Relaxed surfaces of ZnGeGaN3 (P21)

Miller indices refer to the conventional cell with roughly a = 6.4 Å, b = 5.2 Å, c = 16.4 Å, beta = 90.3°. A slab's termination, or an adsorbate's site, needn't be the most stable one. Unless it was free, the lattice is the bulk crystal's, which may come from another functional.

A (10-1) slab (16 Ga, 16 Ge, 48 N and 16 Zn atoms), relaxed in r2SCAN with the first 36 atoms held:
96
Lattice="5.188 0 0 0 17.5683 0 0 0 26.0793" pbc="T T F"
N 3.312 10.842 10.929
Ge 5.175 10.884 10.933
Zn 2.6 15.718 11.138
N 0.567 15.599 11.206
N 3.218 7.789 11.48
Ga 5.171 7.78 11.457
N 0.56 12.548 11.546
Zn 2.597 12.601 11.654
N 3.229 4.682 11.904
Ga 5.18 4.638 11.969
N 0.635 9.532 12.046
Ga 2.586 9.504 12.119
N 3.329 1.469 12.323
Ge 0.001 1.509 12.425
N 0.625 6.365 12.645
Ga 2.58 6.357 12.626
Ge 0.005 15.96 12.946
N 3.334 15.859 13.018
N 0.544 3.154 13.129
Zn 2.59 3.191 13.133
N 0.562 0.088 13.497
Zn 0.005 12.878 13.475
Zn 2.599 0.099 13.613
N 3.156 12.889 13.59
N 3.138 9.823 13.958
Zn 5.184 9.786 13.955
Ge 2.599 14.585 14.141
N 0.74 14.687 14.07
N 3.219 6.612 14.442
Ga 5.174 6.62 14.461
Ge 2.595 11.468 14.663
N 0.735 11.508 14.765
N 3.229 3.445 15.042
Ga 5.18 3.473 14.968
Ga 2.586 8.339 15.118
N 0.636 8.295 15.184
N 3.349 0.637 7.07
Ge 5.093 0.868 7.304
N 0.57 2.484 7.501
N 3.166 15.181 7.62
Zn 2.449 2.253 7.728
Zn 5.074 15.232 7.752
N 3.146 12.129 7.985
N 0.754 16.964 8.008
Ge 2.623 16.846 8.092
Zn 5.038 12.124 8.194
N 3.222 8.917 8.475
Ge 2.618 13.739 8.635
Ga 5.017 8.966 8.714
N 0.742 13.801 8.786
Ga 2.614 10.649 9.037
N 3.237 5.742 9.074
Ga 5.061 5.81 9.241
N 0.661 10.588 9.179
Zn 5.183 2.708 9.413
N 3.158 2.734 9.565
N 0.655 7.482 9.578
Ga 2.607 7.507 9.565
N 3.145 17.247 9.888
Zn 5.182 17.121 10.002
N 0.736 4.435 10.173
Ge 2.603 4.4 10.152
N 3.315 14.003 10.385
Ge 5.165 13.979 10.501
Ge 2.594 1.283 10.625
N 0.73 1.297 10.736
Zn 0.002 0.373 15.407
N 3.151 0.413 15.546
N 0.614 5.187 15.604
Ga 2.555 5.184 15.568
N 3.178 14.939 15.884
Zn 0.009 14.713 16.031
Ge 2.562 2.07 16.127
N 0.702 2.124 16.162
N 3.356 11.706 16.365
Ge 0.045 11.742 16.544
Ge 2.605 16.517 16.617
N 0.745 16.51 16.727
N 3.337 8.559 16.94
Zn 2.436 13.393 16.943
Ge 0.025 8.634 16.959
N 0.569 13.308 17.242
Zn 2.477 10.303 17.389
Ga 0.001 5.506 17.504
N 3.241 5.494 17.465
N 0.573 10.259 17.536
Ga 2.458 7.166 17.816
N 3.232 2.389 17.896
Ga 5.181 2.412 18.038
N 0.642 7.239 18.002
Ge 5.09 17.096 18.219
Ga 2.416 4.032 18.336
N 3.345 16.774 18.294
N 0.623 4.098 18.611
Zn 2.444 0.829 18.904
N 0.547 0.907 19.132

A (100) slab (16 Ga, 16 Ge, 48 N and 16 Zn atoms), relaxed in r2SCAN:
96
Lattice="5.188 0 0 0 16.4003 0 0 0 28.4017" pbc="T T F"
N 3.16 11.384 6.944
Zn 5.057 11.543 7.13
N 0.761 13.281 7.082
Ge 2.497 12.992 7.274
N 3.36 14.141 8.387
Ga 2.597 10.356 8.494
Ge 0.039 14.196 8.531
N 3.23 8.579 8.604
N 0.649 10.429 8.612
N 0.593 15.902 8.688
Ga 5.026 8.736 8.835
Zn 2.5 15.858 8.81
Ge 0.052 0.536 10.135
N 0.577 2.253 10.083
Ga 2.605 7.666 10.144
N 3.308 11.333 10.116
Ge 5.171 11.4 10.134
N 0.56 13.154 10.059
N 0.656 7.685 10.181
Zn 2.599 13.222 10.212
N 3.362 0.408 10.283
Zn 2.451 2.21 10.385
N 3.248 5.871 10.363
Ga 5.074 5.994 10.515
N 0.647 10.507 11.639
Zn 0.018 3.118 11.73
Ga 2.605 10.501 11.715
N 0.75 16.046 11.689
N 3.222 8.667 11.794
Ga 5.169 8.689 11.832
Zn 0.03 14.184 11.754
Ge 2.603 16.006 11.806
N 3.183 3.268 11.924
Ge 2.608 5.019 11.863
N 0.745 5.064 11.882
N 3.176 14.215 11.859
N 3.184 0.551 13.305
Zn 0.01 11.46 13.338
N 3.154 11.481 13.308
Zn 0.035 0.47 13.379
Ge 2.611 2.316 13.433
N 3.239 5.932 13.386
N 0.636 7.77 13.414
Ga 2.596 7.754 13.385
Ge 2.615 13.28 13.386
N 0.757 2.367 13.531
Ga 5.187 5.905 13.489
N 0.755 13.339 13.456
N 3.349 3.101 14.946
Ga 2.593 10.536 14.913
N 3.351 14.073 14.87
Ge 0.021 3.16 15.016
Ga 0.002 8.686 15.017
N 3.23 8.67 14.988
N 0.645 10.508 15.015
Ge 0.017 14.124 14.968
Zn 2.629 15.97 15.023
N 0.56 4.959 15.093
Zn 2.604 4.98 15.064
N 0.59 15.889 15.097
N 0.582 2.225 16.542
Ge 0.014 11.421 16.539
N 3.339 11.377 16.52
N 0.589 13.172 16.478
Ge 0.009 0.434 16.596
Zn 2.624 2.256 16.648
N 0.628 7.773 16.608
Ga 2.575 7.751 16.57
N 3.344 0.394 16.712
Ga 0.011 5.939 16.687
Zn 2.612 13.322 16.671
N 3.241 5.933 16.763
Ga 2.48 10.446 17.886
N 0.654 10.569 18.039
Zn 5.045 14.23 18.016
N 0.768 16.033 18.119
Zn 0.005 3.218 18.19
N 3.25 8.755 18.221
N 3.154 3.286 18.343
Ge 2.577 5.04 18.268
N 0.714 5.107 18.285
Ga 0.011 8.774 18.257
N 3.171 14.187 18.319
Ge 2.646 15.904 18.267
Zn 5.094 0.582 19.592
Ga 2.432 7.704 19.566
N 3.187 0.538 19.714
N 3.243 6.011 19.79
N 0.636 7.861 19.797
Ge 2.633 2.244 19.871
Ga 0.003 6.084 19.908
N 0.766 2.3 20.015
Ge 5.091 3.448 21.128
N 3.355 3.159 21.32
Zn 2.463 4.897 21.272
N 0.566 5.056 21.458

A (001) slab (8 Ga, 8 Ge, 24 N and 8 Zn atoms), relaxed in r2SCAN with the first 16 atoms held:
48
Lattice="5.188 0 0 0 6.4019 0 0 0 28.5389" pbc="T T F"
N 3.154 0.887 12.383
Zn 0.003 0.807 12.472
Ge 0.001 3.993 12.493
N 3.329 3.912 12.567
Ge 2.594 2.395 13.34
N 0.736 2.502 13.304
N 0.562 5.504 13.435
Zn 2.599 5.608 13.383
N 3.161 2.299 15.11
Zn 0.007 2.405 15.196
Ge 0.005 5.597 15.216
N 3.334 5.701 15.285
N 0.74 0.701 16.002
Ge 2.599 0.804 16.071
Zn 2.6 3.997 16.091
N 0.567 4.103 16.178
N 3.224 0.845 6.966
N 3.229 4.052 7.067
Ga 5.013 0.848 7.259
Ga 5.027 4.049 7.257
Ga 2.602 2.431 7.79
Ga 2.602 5.667 7.802
N 0.652 2.452 7.877
N 0.652 5.646 7.877
N 3.225 2.364 9.709
N 3.227 5.737 9.748
Ga 5.162 2.441 9.783
Ga 5.164 5.659 9.78
N 0.726 0.844 10.56
Ge 2.598 0.861 10.596
Zn 2.604 4.045 10.643
N 0.552 4.058 10.701
Zn 0.021 0.789 17.933
N 3.165 0.893 17.856
N 3.338 3.916 17.993
Ge 0.019 4.017 17.964
Ge 2.585 2.414 18.746
N 0.74 2.491 18.713
Zn 2.581 5.597 18.785
N 0.55 5.516 18.92
N 3.169 2.355 20.567
Zn 5.184 2.374 20.754
Ge 0.037 5.542 20.783
N 3.352 5.559 20.803
Ga 2.444 0.741 21.262
Ga 2.432 3.975 21.27
N 0.65 0.691 21.486
N 0.646 4.029 21.583

A (203) slab (32 Ga, 32 Ge, 96 N and 32 Zn atoms), relaxed in r2SCAN:
192
Lattice="5.188 0 0 0 38.1127 0 0 0 23.3867" pbc="T T F"
N 0.69 10.957 6.931
N 0.587 7.64 7.027
N 0.629 23.613 7.038
N 0.584 33.01 7
N 0.651 20.44 7.139
N 0.725 36.379 7.097
N 0.646 1.426 7.168
N 0.665 4.599 7.172
N 0.737 14.225 7.168
N 0.578 17.258 7.228
N 0.754 26.941 7.176
N 0.595 29.977 7.229
Zn 2.448 7.77 7.274
Ga 2.397 23.639 7.337
Zn 2.444 33.136 7.291
Ga 2.439 1.401 7.381
Ga 2.477 4.589 7.389
Ge 2.356 10.952 7.354
Ge 2.465 14.12 7.401
Zn 2.467 17.288 7.405
Ga 2.439 20.477 7.422
Ge 2.48 26.834 7.446
Zn 2.499 30.009 7.354
Ge 2.429 36.358 7.412
Zn 5.178 9.308 7.753
N 3.204 12.531 7.837
Zn 0.018 34.666 7.804
Ge 0.047 6.188 7.895
Zn 0 12.513 7.852
N 3.358 15.586 7.937
Ga 0.023 22.061 7.891
Zn 0.009 25.22 7.883
N 3.372 28.321 7.905
Ga 0.028 37.933 7.916
N 3.284 37.903 7.871
Ga 0.022 3.004 7.965
N 3.261 2.977 8.032
N 3.353 6.134 7.989
Ge 0.043 15.729 7.972
Ga 0.027 18.884 7.996
N 3.265 22.088 8.007
N 3.189 25.266 8.001
Ge 0.051 28.439 7.986
Ge 0.057 31.593 7.953
N 3.204 34.844 8.048
N 3.19 9.48 8.052
N 3.369 31.562 8.149
N 3.266 18.919 8.165
N 0.65 6.159 9.74
N 0.758 31.616 9.743
Ga 2.59 6.222 9.827
N 0.555 15.606 9.808
N 0.565 28.337 9.82
N 0.638 3.006 9.871
Ga 2.579 3.03 9.935
Ge 2.601 9.406 9.867
N 0.756 9.524 9.857
N 0.571 12.547 9.944
Zn 2.587 12.54 9.947
Zn 2.58 15.74 9.929
Ge 2.588 18.944 9.946
N 0.736 18.967 9.88
N 0.645 22.093 9.873
Ga 2.585 22.077 9.908
Ga 2.586 25.249 9.949
N 0.653 25.293 9.937
Zn 2.591 28.477 9.931
Ge 2.608 31.638 9.867
Ge 2.609 34.771 9.872
N 0.764 34.873 9.884
N 0.559 37.901 9.892
Zn 2.587 37.921 9.951
Ga 0.008 4.636 10.721
Zn 0.029 7.819 10.673
N 3.171 7.848 10.692
N 3.353 10.877 10.705
Ge 0.028 10.954 10.743
N 3.258 20.478 10.745
Ge 0.008 26.83 10.743
Zn 0.045 33.198 10.738
N 3.199 33.213 10.662
N 3.357 36.239 10.72
Ge 0.036 36.325 10.737
Ga 0.017 1.423 10.77
N 3.24 4.651 10.757
Ge 0.01 14.119 10.762
Zn 0.027 17.321 10.767
N 3.174 17.419 10.835
Ga 0.023 20.507 10.79
Ga 0.016 23.666 10.772
N 3.248 23.655 10.798
N 3.327 26.813 10.795
Zn 0.032 30.064 10.759
N 3.183 30.149 10.847
N 3.246 1.462 10.874
N 3.332 14.129 10.902
N 0.738 14.202 12.485
N 0.652 26.87 12.513
N 0.589 36.295 12.54
N 0.733 1.519 12.591
Ge 2.602 1.501 12.644
N 0.654 4.677 12.589
Ga 2.61 4.665 12.615
Ga 2.617 7.825 12.597
N 0.664 7.854 12.642
N 0.58 10.913 12.552
Zn 2.621 11.01 12.619
Ge 2.604 14.213 12.625
Ge 2.622 17.378 12.644
N 0.646 23.681 12.629
Ga 2.611 26.909 12.616
Ge 2.63 30.119 12.65
Zn 2.639 33.246 12.649
Zn 2.626 36.381 12.627
N 0.759 17.455 12.682
N 0.577 20.483 12.694
Zn 2.623 20.512 12.714
Ga 2.602 23.696 12.665
N 0.763 30.206 12.667
N 0.605 33.231 12.725
N 3.247 3.039 13.449
Ga 5.18 3.082 13.438
Ge 5.182 9.388 13.441
N 3.165 15.785 13.443
Zn 5.181 15.792 13.44
Zn 5.181 28.523 13.436
N 3.239 6.238 13.514
Ga 5.179 6.254 13.479
N 3.33 9.364 13.507
Zn 5.174 12.592 13.458
N 3.349 18.808 13.529
Ge 0.007 18.926 13.52
N 3.232 25.325 13.516
Ga 5.173 25.302 13.451
N 3.153 28.543 13.495
N 3.358 31.571 13.503
Ge 0.015 31.673 13.515
Ge 0.014 34.806 13.52
Zn 5.185 37.967 13.455
N 3.149 12.725 13.579
Ga 5.184 22.109 13.559
N 3.244 22.173 13.647
N 3.352 34.828 13.644
N 3.159 38.108 13.567
N 0.672 9.413 15.222
N 0.775 34.882 15.238
N 0.596 18.852 15.335
N 0.61 31.6 15.339
N 0.595 3.066 15.386
N 0.671 6.244 15.38
Ga 2.621 9.447 15.39
Ge 2.637 12.603 15.415
N 0.764 12.746 15.45
N 0.759 22.198 15.398
Ga 2.616 25.328 15.422
N 0.667 25.355 15.354
Ge 2.651 34.852 15.434
Ge 2.645 38.005 15.401
N 0.778 0.011 15.482
Zn 2.603 3.112 15.504
Ga 2.617 6.271 15.495
N 0.61 15.8 15.55
Zn 2.594 15.818 15.534
Ge 2.641 22.144 15.492
N 0.69 28.541 15.515
Ga 2.622 28.511 15.471
Zn 2.584 19.024 15.634
Zn 2.612 31.779 15.583
Ge 5.074 1.497 15.94
Ga 5.033 7.854 15.965
Zn 5.061 11.044 15.982
Ge 5.059 14.212 15.986
Ge 4.95 17.38 16.033
Ga 5.071 23.742 15.998
Ga 5.033 26.931 16.005
Ge 5.023 30.086 15.975
Zn 5.093 36.435 16.032
Ga 4.991 4.692 16.05
Zn 5.042 20.562 16.113
Zn 5.038 33.308 16.096
N 3.348 1.39 16.21
N 3.245 7.892 16.248
N 3.172 11.074 16.158
N 3.331 14.106 16.219
N 3.259 23.733 16.214
N 3.24 26.905 16.219
N 3.189 36.467 16.157
N 3.223 4.719 16.348
N 3.319 30.065 16.29
N 3.181 20.691 16.36
N 3.178 33.435 16.386
N 3.284 17.375 16.456

A (103) slab (24 Ga, 24 Ge, 72 N and 24 Zn atoms), relaxed in r2SCAN with the first 60 atoms held:
144
Lattice="5.188 0 0 0 25.3328 0 0 0 26.7276" pbc="T T F"
N 0.624 4.425 11.129
Ga 2.577 4.45 11.129
N 0.56 12.787 11.13
Zn 2.597 12.906 11.114
N 0.562 21.199 11.099
Zn 2.599 21.312 11.127
Ga 5.171 6.245 11.454
N 3.218 6.27 11.454
Zn 0.005 14.716 11.456
N 3.156 14.829 11.484
Zn 0.003 23.121 11.469
N 3.154 23.24 11.454
Ga 2.586 9.885 12.139
Zn 2.6 18.331 12.147
N 0.544 1.413 12.229
Zn 2.59 1.429 12.195
N 0.636 9.933 12.202
N 0.567 18.355 12.282
Ga 5.18 3.254 12.537
N 3.312 11.64 12.535
Ge 5.175 11.657 12.496
Ge 0.005 20.117 12.517
N 3.229 3.314 12.587
N 3.334 20.151 12.637
N 0.625 6.898 13.183
Ga 2.58 6.878 13.185
Ge 2.595 15.37 13.18
N 0.735 15.48 13.176
Ge 2.594 23.77 13.158
N 0.736 23.875 13.2
Ge 0.001 0.204 13.548
N 3.219 8.676 13.544
Ga 5.174 8.696 13.543
N 3.33 17.032 13.527
N 3.329 0.094 13.551
Ge 0 17.137 13.57
N 0.635 12.261 14.14
N 0.74 20.756 14.091
N 0.718 3.934 14.193
Ge 2.581 3.917 14.231
Ga 2.586 12.32 14.191
Ge 2.599 20.79 14.21
N 3.161 22.552 14.445
N 3.229 5.641 14.526
Zn 5.184 14.145 14.533
N 3.138 14.161 14.499
Ga 5.18 5.689 14.589
Zn 0.007 22.576 14.58
N 0.562 0.745 15.244
Zn 2.599 0.858 15.271
N 0.624 9.304 15.274
Ga 2.577 9.329 15.274
N 0.56 17.667 15.274
Zn 2.597 17.786 15.259
Zn 0.003 2.668 15.613
N 3.154 2.787 15.598
N 3.218 11.15 15.598
Ga 5.171 11.125 15.598
Zn 0.005 19.595 15.601
N 3.156 19.708 15.628
N 0.599 7.893 6.932
N 0.648 24.923 6.966
Zn 2.447 8.236 7.095
Ga 2.45 25.108 7.211
N 3.25 1.435 7.29
N 3.193 9.991 7.312
Zn 5.044 9.587 7.395
Ga 5.056 1.193 7.502
N 0.661 5.045 8.045
N 0.614 13.443 8.125
N 0.576 21.907 8.102
Ge 0.039 6.799 8.227
Zn 2.533 13.44 8.207
Ga 2.481 5.146 8.251
N 3.345 6.788 8.337
Zn 2.467 22.014 8.252
Ga 0.014 23.698 8.299
N 3.247 23.793 8.428
N 3.352 15.236 8.49
Ge 5.104 14.987 8.622
Ge 2.63 10.443 8.942
Ga 2.581 2.054 8.987
N 0.758 10.57 9.006
N 0.633 2.041 9.051
N 0.74 19.016 9.077
Ge 2.481 18.992 9.291
N 3.362 20.562 9.314
Ge 0.05 20.716 9.318
N 3.239 3.806 9.398
Ga 0 3.865 9.359
N 3.352 12.147 9.386
Ge 0.015 12.167 9.403
N 0.76 15.936 9.921
N 0.638 7.352 9.998
Ga 2.587 7.474 10.046
Ge 2.616 15.892 10.041
N 0.711 24.391 10.055
Ge 2.571 24.408 10.102
N 3.192 17.661 10.284
N 3.229 0.784 10.381
Zn 0.005 9.225 10.377
N 3.147 9.3 10.378
Zn 0.014 17.727 10.403
Ga 5.183 0.82 10.453
N 0.553 6.273 16.348
Zn 2.599 6.347 16.349
Ga 2.603 14.722 16.334
Zn 2.609 23.195 16.317
N 0.661 14.815 16.362
N 0.601 23.259 16.439
Ga 5.179 8.099 16.68
N 3.232 8.215 16.725
Ge 0.008 16.52 16.693
N 3.335 16.498 16.693
Ge 0.021 25.023 16.688
N 3.354 24.98 16.808
N 0.758 3.427 17.34
Ge 2.609 3.408 17.324
N 0.664 11.779 17.358
Ga 2.617 11.755 17.404
Ga 5.039 13.476 17.429
Ge 2.646 20.236 17.406
N 0.77 20.364 17.424
Ge 5.086 21.931 17.44
N 3.237 13.533 17.628
N 3.352 5.003 17.721
N 3.343 21.92 17.655
Ge 0.035 5.131 17.784
Ge 2.51 0.591 18.11
Ga 2.484 17.393 18.124
N 0.758 0.342 18.239
N 0.677 17.156 18.262
N 0.754 8.786 18.386
Zn 5.126 2.14 18.525
Ge 2.635 8.773 18.493
Ga 5.072 10.422 18.482
Zn 5.073 18.87 18.509
N 3.207 2.135 18.607
N 3.183 19.035 18.638
N 3.257 10.518 18.679
Zn 2.45 5.985 19.332
N 0.598 5.582 19.415
Zn 5.042 7.338 19.63
N 3.194 7.678 19.791

A (102) slab (24 Ga, 24 Ge, 72 N and 24 Zn atoms), relaxed in r2SCAN with the first 66 atoms held:
144
Lattice="5.188 0 0 0 20.8692 0 0 0 29.3277" pbc="T T F"
Ge 2.581 0.53 11.181
N 3.219 5.331 11.453
Ga 5.174 5.352 11.455
N 0.562 18.09 11.543
Zn 2.599 18.195 11.593
N 3.229 2.162 11.812
Ga 5.18 2.196 11.883
Zn 2.6 15.071 12.001
N 0.567 15.069 12.138
Zn 0.003 19.901 12.287
N 3.154 20.021 12.296
Ge 2.595 11.965 12.425
N 0.735 12.073 12.443
N 0.635 8.726 12.749
Ge 0.005 16.748 12.718
Ga 2.586 8.775 12.81
N 3.334 16.758 12.842
N 3.33 13.525 13.096
Ge 0 13.618 13.158
N 0.624 5.603 13.272
Ga 2.577 5.628 13.277
N 3.138 10.518 13.478
Zn 5.184 10.495 13.508
Zn 2.59 2.456 13.721
N 0.544 2.433 13.752
N 3.218 7.348 13.957
Ga 5.171 7.323 13.952
Ge 2.594 20.202 14.072
N 0.736 20.296 14.134
Ga 5.18 4.176 14.419
N 0.74 17.062 14.387
N 3.229 4.225 14.481
Ge 2.599 17.072 14.511
N 3.329 0.878 14.786
Ge 0.001 0.986 14.804
N 0.56 13.799 14.933
Zn 2.597 13.919 14.942
N 3.161 18.752 15.091
Zn 0.007 18.749 15.228
Ga 2.586 10.755 15.346
N 0.636 10.789 15.417
Zn 0.005 15.625 15.637
N 3.156 15.73 15.686
N 0.625 7.62 15.776
Ga 2.58 7.599 15.774
Ge 5.175 12.421 16.048
N 3.312 12.396 16.083
N 0.718 4.514 16.177
Ge 2.581 4.49 16.212
N 3.219 9.29 16.484
Ga 5.174 9.311 16.486
N 0.562 1.18 16.574
Zn 2.599 1.285 16.624
N 3.229 6.121 16.843
Ga 5.18 6.155 16.914
Zn 2.6 19.03 17.032
N 0.567 19.028 17.169
Zn 0.003 2.991 17.318
N 3.154 3.111 17.327
Ge 2.595 15.924 17.456
N 0.735 16.032 17.474
Ge 0.005 20.708 17.749
N 0.635 12.685 17.78
Ga 2.586 12.734 17.841
N 3.334 20.717 17.873
N 3.33 17.484 18.126
N 0.582 11.116 7.054
Zn 2.485 11.171 7.169
N 0.733 8.099 7.413
N 0.607 4.785 7.729
Ge 2.46 8.019 7.704
Ge 5.165 12.725 7.704
N 3.36 12.748 7.821
N 3.348 9.564 7.944
Ga 2.375 4.842 8.022
Ge 0.023 9.672 8.035
N 0.638 1.659 8.239
Zn 5.177 6.48 8.376
Ga 2.428 1.733 8.505
N 3.168 6.549 8.466
N 0.581 19.368 8.745
Ga 0.007 3.361 8.801
N 3.247 3.406 8.895
Zn 2.47 19.428 8.902
N 0.746 16.34 9.131
Ga 0.029 0.221 9.3
Ge 2.485 16.285 9.338
N 3.264 0.28 9.428
N 0.748 13.121 9.362
Ge 2.601 13.121 9.438
N 3.37 17.815 9.659
Ge 0.058 17.961 9.71
N 0.54 9.854 9.859
Zn 2.575 9.992 9.946
N 3.204 14.785 10.039
Zn 0.028 14.804 10.175
N 0.627 6.848 10.376
Ga 2.56 6.793 10.398
Zn 0.003 11.66 10.614
N 3.155 11.788 10.641
N 0.611 3.666 10.749
Ga 2.551 3.64 10.782
N 3.308 8.464 11.023
Ge 5.183 8.47 11.007
N 0.72 0.554 11.143
Ge 5.168 17.59 18.152
N 0.621 9.539 18.307
Ga 2.581 9.556 18.332
N 3.122 14.475 18.502
Zn 5.153 14.453 18.475
N 0.551 6.368 18.75
Zn 2.599 6.388 18.77
Ga 5.144 11.247 18.923
N 3.203 11.29 18.965
Ge 2.616 3.255 19.152
N 0.756 3.375 19.162
N 0.761 0.127 19.437
Ga 5.168 8.07 19.438
N 3.219 8.171 19.51
Ge 2.638 0.145 19.629
N 3.346 4.816 19.837
Ge 0.03 4.924 19.897
Zn 5.101 1.823 20.002
N 0.58 17.748 19.958
N 3.189 1.828 20.113
Zn 2.586 17.962 20.16
N 0.656 14.735 20.514
Ga 2.59 14.697 20.473
Zn 5.03 19.566 20.49
N 3.164 19.7 20.738
N 0.636 11.554 20.793
Ge 4.992 16.329 20.784
Ga 2.586 11.532 20.856
N 3.285 16.347 21.081
Ga 5.003 13.201 21.224
N 0.726 8.424 21.256
Ge 2.612 8.388 21.338
N 3.208 13.207 21.429
N 0.625 5.156 21.585
Zn 2.5 5.442 21.554
Ga 5.045 10.026 21.642
N 3.229 10.055 21.858
Zn 5.037 6.78 22.164
N 3.177 7.036 22.375
